Relaxed structures from a DFT study of Si2H6 adsorbed on Mo(110) precovered with 4.5 N(CH3)2 per nm²

They can include metastable forms and reference structures, such as a clean host or a free molecule. Learned potentials proposed many of the starting structures, and made any amorphous part.

A slab (C10H36Mo64N5Si2), relaxed in rev-vdW-DF2 with the first 32 atoms held:
117
Lattice="10.9074 0 0 -3.6358 10.2836 0 0 0 27.5" pbc="T T F"
Mo 0 0 6
Mo 2.727 0 6
Mo 5.454 0 6
Mo 8.181 0 6
Mo -0.909 2.571 6
Mo 1.818 2.571 6
Mo 4.545 2.571 6
Mo 7.272 2.571 6
Mo -1.818 5.142 6
Mo 0.909 5.142 6
Mo 3.636 5.142 6
Mo 6.363 5.142 6
Mo -2.727 7.713 6
Mo 0 7.713 6
Mo 2.727 7.713 6
Mo 5.454 7.713 6
Mo 0.909 1.285 8.226
Mo 3.636 1.285 8.226
Mo 6.363 1.285 8.226
Mo 9.089 1.285 8.226
Mo 0 3.856 8.226
Mo 2.727 3.856 8.226
Mo 5.454 3.856 8.226
Mo 8.181 3.856 8.226
Mo -0.909 6.427 8.226
Mo 1.818 6.427 8.226
Mo 4.545 6.427 8.226
Mo 7.272 6.427 8.226
Mo -1.818 8.998 8.226
Mo 0.909 8.998 8.226
Mo 3.636 8.998 8.226
Mo 6.363 8.998 8.226
Mo 2.706 0.013 10.44
Mo -0.889 2.558 10.446
Mo 1.839 2.558 10.434
Mo 6.358 5.134 10.445
Mo 2.725 7.714 10.45
Mo 5.436 0.022 10.489
Mo 8.148 0.033 10.49
Mo 10.875 0.025 10.47
Mo 7.304 2.53 10.502
Mo 4.545 2.559 10.492
Mo 0.92 5.148 10.472
Mo 3.624 5.152 10.472
Mo 9.083 5.152 10.462
Mo -2.715 7.695 10.461
Mo 0.022 7.707 10.451
Mo 5.472 7.702 10.452
Mo -0.012 3.822 12.521
Mo 8.172 3.803 12.548
Mo -1.814 9.021 12.525
Mo 3.611 8.999 12.549
Mo 6.379 8.977 12.54
Mo 5.496 3.858 12.55
Mo 4.626 6.428 12.553
Mo 0.91 8.953 12.558
Mo 0.914 1.234 12.668
Mo 3.583 1.38 12.661
Mo 2.746 3.959 12.7
Mo -0.915 6.346 12.674
Mo 1.776 6.443 12.677
Mo 7.316 6.496 12.703
Mo 6.292 1.248 12.924
Mo 9.065 1.268 12.92
N -0.232 1.336 14.507
N 4.656 1.335 14.535
N 2.457 5.424 14.484
N -2.208 6.44 14.458
H 4.408 8.978 14.502
N 7.66 0.843 14.584
H 4.6 5.843 14.589
H -0.278 3.458 14.699
H 8.539 4.342 14.794
H -1.844 8.536 14.752
H 4.894 3.428 14.885
H 0.914 9.501 14.88
H 6.965 9.545 14.976
H 0.423 5.232 15.064
C 3.651 5.888 15.191
C 4.032 9.789 15.192
C -0.003 2.554 15.281
H 7.338 2.797 15.348
C -2.006 7.602 15.328
C -0.05 0.226 15.447
C 4.356 0.183 15.396
C 4.459 2.531 15.37
C 8.529 5.295 15.357
H 3.384 2.732 15.546
C 1.403 5.436 15.514
H 1.055 2.636 15.589
H 3.515 6.911 15.585
H 3.05 9.505 15.6
H 3.293 0.187 15.706
C 7.558 1.786 15.71
H 1.002 0.164 15.793
H 7.568 5.358 15.905
H 1.347 6.433 15.994
H -1.105 7.463 15.962
H 8.032 7.779 15.99
H 4.766 9.731 16.018
H -1.561 5.232 16.105
H 3.887 5.224 16.052
H -0.631 2.6 16.195
H 4.972 0.19 16.318
H 10.227 0.363 16.348
H 8.493 1.801 16.297
H 1.612 4.694 16.312
H 6.753 1.48 16.401
H 4.948 2.424 16.357
H 5.832 7.386 16.477
H 5.848 4.104 17.936
Si 5.684 7.291 17.961
H 4.241 7.477 18.306
H 7.936 5.12 18.639
H 6.468 8.4 18.586
Si 6.448 5.213 18.74
H 6.058 5.026 20.17

A slab (C10H36Mo64N5Si2), relaxed in rev-vdW-DF2 with the first 32 atoms held:
117
Lattice="10.9074 0 0 -3.6358 10.2836 0 0 0 27.5" pbc="T T F"
Mo 0 0 6
Mo 2.727 0 6
Mo 5.454 0 6
Mo 8.181 0 6
Mo -0.909 2.571 6
Mo 1.818 2.571 6
Mo 4.545 2.571 6
Mo 7.272 2.571 6
Mo -1.818 5.142 6
Mo 0.909 5.142 6
Mo 3.636 5.142 6
Mo 6.363 5.142 6
Mo -2.727 7.713 6
Mo 0 7.713 6
Mo 2.727 7.713 6
Mo 5.454 7.713 6
Mo 0.909 1.285 8.226
Mo 3.636 1.285 8.226
Mo 6.363 1.285 8.226
Mo 9.089 1.285 8.226
Mo 0 3.856 8.226
Mo 2.727 3.856 8.226
Mo 5.454 3.856 8.226
Mo 8.181 3.856 8.226
Mo -0.909 6.427 8.226
Mo 1.818 6.427 8.226
Mo 4.545 6.427 8.226
Mo 7.272 6.427 8.226
Mo -1.818 8.998 8.226
Mo 0.909 8.998 8.226
Mo 3.636 8.998 8.226
Mo 6.363 8.998 8.226
Mo 2.706 0.013 10.44
Mo -0.888 2.559 10.446
Mo 1.839 2.558 10.435
Mo 6.358 5.134 10.444
Mo 2.725 7.714 10.449
Mo 5.436 0.022 10.489
Mo 8.148 0.033 10.489
Mo 10.876 0.025 10.47
Mo 7.304 2.53 10.502
Mo 4.545 2.559 10.491
Mo 0.92 5.149 10.472
Mo 3.624 5.151 10.472
Mo 9.083 5.152 10.463
Mo -2.715 7.694 10.461
Mo 0.022 7.708 10.451
Mo 5.472 7.702 10.451
Mo -0.014 3.823 12.521
Mo 8.171 3.805 12.548
Mo -1.814 9.021 12.526
Mo 3.611 9 12.547
Mo 6.38 8.977 12.539
Mo 5.497 3.858 12.55
Mo 4.627 6.428 12.552
Mo 0.91 8.953 12.559
Mo 0.915 1.235 12.667
Mo 3.584 1.38 12.663
Mo 2.748 3.959 12.699
Mo -0.916 6.347 12.678
Mo 1.777 6.444 12.676
Mo 7.317 6.495 12.706
Mo 6.292 1.25 12.921
Mo 9.067 1.269 12.915
N -0.232 1.344 14.506
N 4.659 1.331 14.537
N 2.463 5.425 14.481
N -2.212 6.447 14.464
H 4.418 8.974 14.483
N 7.664 0.84 14.577
H 4.61 5.83 14.583
H -0.292 3.466 14.694
H -1.854 8.548 14.744
H 8.507 4.355 14.816
H 4.877 3.425 14.887
H 0.928 9.495 14.877
H 6.972 9.554 14.98
H 0.431 5.234 15.065
C 3.661 5.885 15.185
C 4.04 9.783 15.176
C -0.006 2.565 15.276
C -2.01 7.616 15.325
C -0.046 0.237 15.449
C 4.368 0.175 15.396
C 4.459 2.524 15.376
H 7.345 2.789 15.352
C 8.531 5.309 15.375
C 1.41 5.442 15.512
H 1.052 2.654 15.579
H 3.383 2.712 15.565
H 3.531 6.911 15.573
H 3.06 9.496 15.586
H 3.306 0.173 15.71
C 7.563 1.776 15.709
H 1.005 0.179 15.796
H 3.894 5.222 16.048
H 7.59 5.393 15.954
H 1.354 6.442 15.987
H -1.106 7.484 15.956
H 8.03 7.792 15.99
H 4.779 9.723 15.996
H -1.536 5.237 16.097
H -0.632 2.61 16.192
H 4.987 0.181 16.317
H 8.499 1.786 16.294
H 1.622 4.705 16.315
H 10.229 0.375 16.35
H 6.76 1.465 16.399
H 4.96 2.421 16.36
H 5.813 7.471 16.594
H 2.445 8.015 17.887
Si 5.553 7.26 18.05
H 5.41 5.792 18.297
H 3.815 9.876 18.619
Si 3.617 8.399 18.732
H 6.734 7.757 18.82
H 3.306 8.071 20.156

A slab (C10H36Mo64N5Si2), relaxed in rev-vdW-DF2 with the first 32 atoms held:
117
Lattice="10.9074 0 0 -3.6358 10.2836 0 0 0 27.5" pbc="T T F"
Mo 0 0 6
Mo 2.727 0 6
Mo 5.454 0 6
Mo 8.181 0 6
Mo -0.909 2.571 6
Mo 1.818 2.571 6
Mo 4.545 2.571 6
Mo 7.272 2.571 6
Mo -1.818 5.142 6
Mo 0.909 5.142 6
Mo 3.636 5.142 6
Mo 6.363 5.142 6
Mo -2.727 7.713 6
Mo 0 7.713 6
Mo 2.727 7.713 6
Mo 5.454 7.713 6
Mo 0.909 1.285 8.226
Mo 3.636 1.285 8.226
Mo 6.363 1.285 8.226
Mo 9.089 1.285 8.226
Mo 0 3.856 8.226
Mo 2.727 3.856 8.226
Mo 5.454 3.856 8.226
Mo 8.181 3.856 8.226
Mo -0.909 6.427 8.226
Mo 1.818 6.427 8.226
Mo 4.545 6.427 8.226
Mo 7.272 6.427 8.226
Mo -1.818 8.998 8.226
Mo 0.909 8.998 8.226
Mo 3.636 8.998 8.226
Mo 6.363 8.998 8.226
Mo 2.706 0.013 10.439
Mo -0.888 2.559 10.446
Mo 1.839 2.558 10.435
Mo 6.359 5.134 10.444
Mo 2.725 7.715 10.45
Mo 5.436 0.022 10.489
Mo 8.148 0.033 10.49
Mo 10.875 0.025 10.469
Mo 7.304 2.53 10.502
Mo 4.545 2.559 10.492
Mo 0.92 5.149 10.472
Mo 3.624 5.152 10.472
Mo 9.083 5.152 10.463
Mo -2.715 7.694 10.461
Mo 0.022 7.708 10.451
Mo 5.472 7.702 10.452
Mo -0.012 3.823 12.52
Mo 8.172 3.803 12.548
Mo -1.813 9.021 12.525
Mo 3.611 9 12.548
Mo 6.38 8.977 12.539
Mo 5.497 3.858 12.55
Mo 4.627 6.428 12.553
Mo 0.909 8.954 12.559
Mo 0.916 1.235 12.665
Mo 3.585 1.381 12.663
Mo 2.747 3.961 12.7
Mo -0.915 6.347 12.676
Mo 1.776 6.444 12.677
Mo 7.317 6.494 12.704
Mo 6.293 1.249 12.925
Mo 9.065 1.269 12.917
N -0.23 1.342 14.501
N 4.659 1.344 14.538
N 2.459 5.428 14.484
N -2.211 6.441 14.46
H 4.409 8.974 14.5
N 7.663 0.84 14.584
H 4.602 5.851 14.59
H -0.279 3.464 14.697
H -1.848 8.539 14.747
H 8.528 4.345 14.806
H 4.891 3.44 14.875
H 0.911 9.511 14.889
H 6.968 9.551 14.968
H 0.426 5.237 15.063
C 3.653 5.893 15.192
C 4.033 9.785 15.191
C -0.001 2.559 15.277
C -2.022 7.608 15.325
C -0.05 0.233 15.441
C 4.359 0.195 15.403
C 4.466 2.543 15.369
H 7.35 2.793 15.351
C 8.534 5.298 15.367
C 1.404 5.441 15.513
H 1.057 2.642 15.582
H 3.391 2.739 15.554
H 3.516 6.915 15.588
H 3.051 9.502 15.597
H 3.296 0.203 15.716
C 7.565 1.781 15.711
H 1 0.172 15.793
H 7.586 5.37 15.936
H 1.348 6.439 15.993
H -1.134 7.472 15.977
H 8.004 7.788 15.97
H 4.766 9.726 16.017
H -1.54 5.233 16.097
H 3.891 5.229 16.052
H -0.628 2.604 16.192
H 4.976 0.202 16.325
H 10.22 0.372 16.337
H 8.501 1.792 16.297
H 1.613 4.699 16.312
H 6.76 1.476 16.403
H 4.964 2.444 16.353
H 5.759 7.442 16.543
Si 5.764 7.262 18.026
H 6.306 5.904 18.334
H 4.354 7.338 18.52
H -2.465 8.956 18.465
H 6.439 10.259 18.882
Si 7.071 8.916 19.057
H 7.189 8.637 20.519

A slab (C10H36Mo64N5Si2), relaxed in rev-vdW-DF2 with the first 32 atoms held:
117
Lattice="10.9074 0 0 -3.6358 10.2836 0 0 0 27.5" pbc="T T F"
Mo 0 0 6
Mo 2.727 0 6
Mo 5.454 0 6
Mo 8.181 0 6
Mo -0.909 2.571 6
Mo 1.818 2.571 6
Mo 4.545 2.571 6
Mo 7.272 2.571 6
Mo -1.818 5.142 6
Mo 0.909 5.142 6
Mo 3.636 5.142 6
Mo 6.363 5.142 6
Mo -2.727 7.713 6
Mo 0 7.713 6
Mo 2.727 7.713 6
Mo 5.454 7.713 6
Mo 0.909 1.285 8.226
Mo 3.636 1.285 8.226
Mo 6.363 1.285 8.226
Mo 9.089 1.285 8.226
Mo 0 3.856 8.226
Mo 2.727 3.856 8.226
Mo 5.454 3.856 8.226
Mo 8.181 3.856 8.226
Mo -0.909 6.427 8.226
Mo 1.818 6.427 8.226
Mo 4.545 6.427 8.226
Mo 7.272 6.427 8.226
Mo -1.818 8.998 8.226
Mo 0.909 8.998 8.226
Mo 3.636 8.998 8.226
Mo 6.363 8.998 8.226
Mo 2.706 0.012 10.44
Mo -0.889 2.559 10.446
Mo 1.838 2.558 10.435
Mo 6.359 5.133 10.443
Mo 5.472 7.703 10.45
Mo 5.436 0.022 10.489
Mo 8.148 0.033 10.488
Mo 10.875 0.025 10.469
Mo 7.303 2.529 10.502
Mo 4.545 2.558 10.492
Mo 0.919 5.15 10.475
Mo 3.623 5.151 10.472
Mo 9.084 5.152 10.463
Mo -2.715 7.695 10.461
Mo 0.022 7.706 10.453
Mo 2.724 7.714 10.45
Mo -0.012 3.825 12.522
Mo 8.171 3.804 12.548
Mo 5.496 3.855 12.548
Mo 4.626 6.429 12.549
Mo -1.814 9.021 12.526
Mo 3.608 9 12.547
Mo 6.38 8.977 12.537
Mo 0.907 8.952 12.56
Mo 0.917 1.236 12.665
Mo 3.586 1.381 12.661
Mo 2.75 3.963 12.7
Mo -0.919 6.35 12.684
Mo 1.779 6.445 12.683
Mo 7.313 6.492 12.697
Mo 6.296 1.243 12.924
Mo 9.064 1.266 12.915
N 4.667 1.341 14.534
N -0.237 1.354 14.498
N 2.484 5.437 14.489
N -2.238 6.429 14.461
H 4.409 8.956 14.486
N 7.667 0.823 14.584
H 4.632 5.846 14.583
H -0.308 3.478 14.682
H 8.49 4.329 14.788
H -1.911 8.526 14.773
H 4.94 3.431 14.873
H 0.906 9.511 14.89
H 6.963 9.568 14.977
H 0.456 5.232 15.086
C 3.689 5.886 15.194
C 4.034 9.763 15.182
C -0.018 2.577 15.264
C -2.082 7.59 15.342
C -0.05 0.25 15.444
C 4.357 0.196 15.401
C 4.48 2.546 15.357
H 7.357 2.772 15.361
C 8.506 5.279 15.355
H 3.407 2.769 15.516
C 1.44 5.433 15.527
H 1.04 2.672 15.568
H 3.563 6.904 15.607
H 3.05 9.48 15.584
H 3.294 0.21 15.711
C 7.567 1.757 15.716
H 1.002 0.189 15.787
H 7.561 5.351 15.931
H 3.929 5.208 16.042
H 1.387 6.42 16.028
H -1.205 7.459 16.01
H 7.927 7.75 15.973
H 4.767 9.692 16.008
H -1.565 5.202 16.08
H -0.647 2.622 16.178
H 4.973 0.203 16.325
H 10.229 0.391 16.346
H 8.499 1.761 16.307
H 1.663 4.677 16.309
H 6.757 1.452 16.402
H 4.953 2.439 16.354
H 2.391 2.172 17.759
H -0.507 4.546 18.092
H 0.469 1.135 18.814
Si 1.501 2.206 18.958
Si 0.473 4.302 19.193
H 1.493 5.393 19.173
H 2.325 1.912 20.168
H -0.259 4.358 20.494
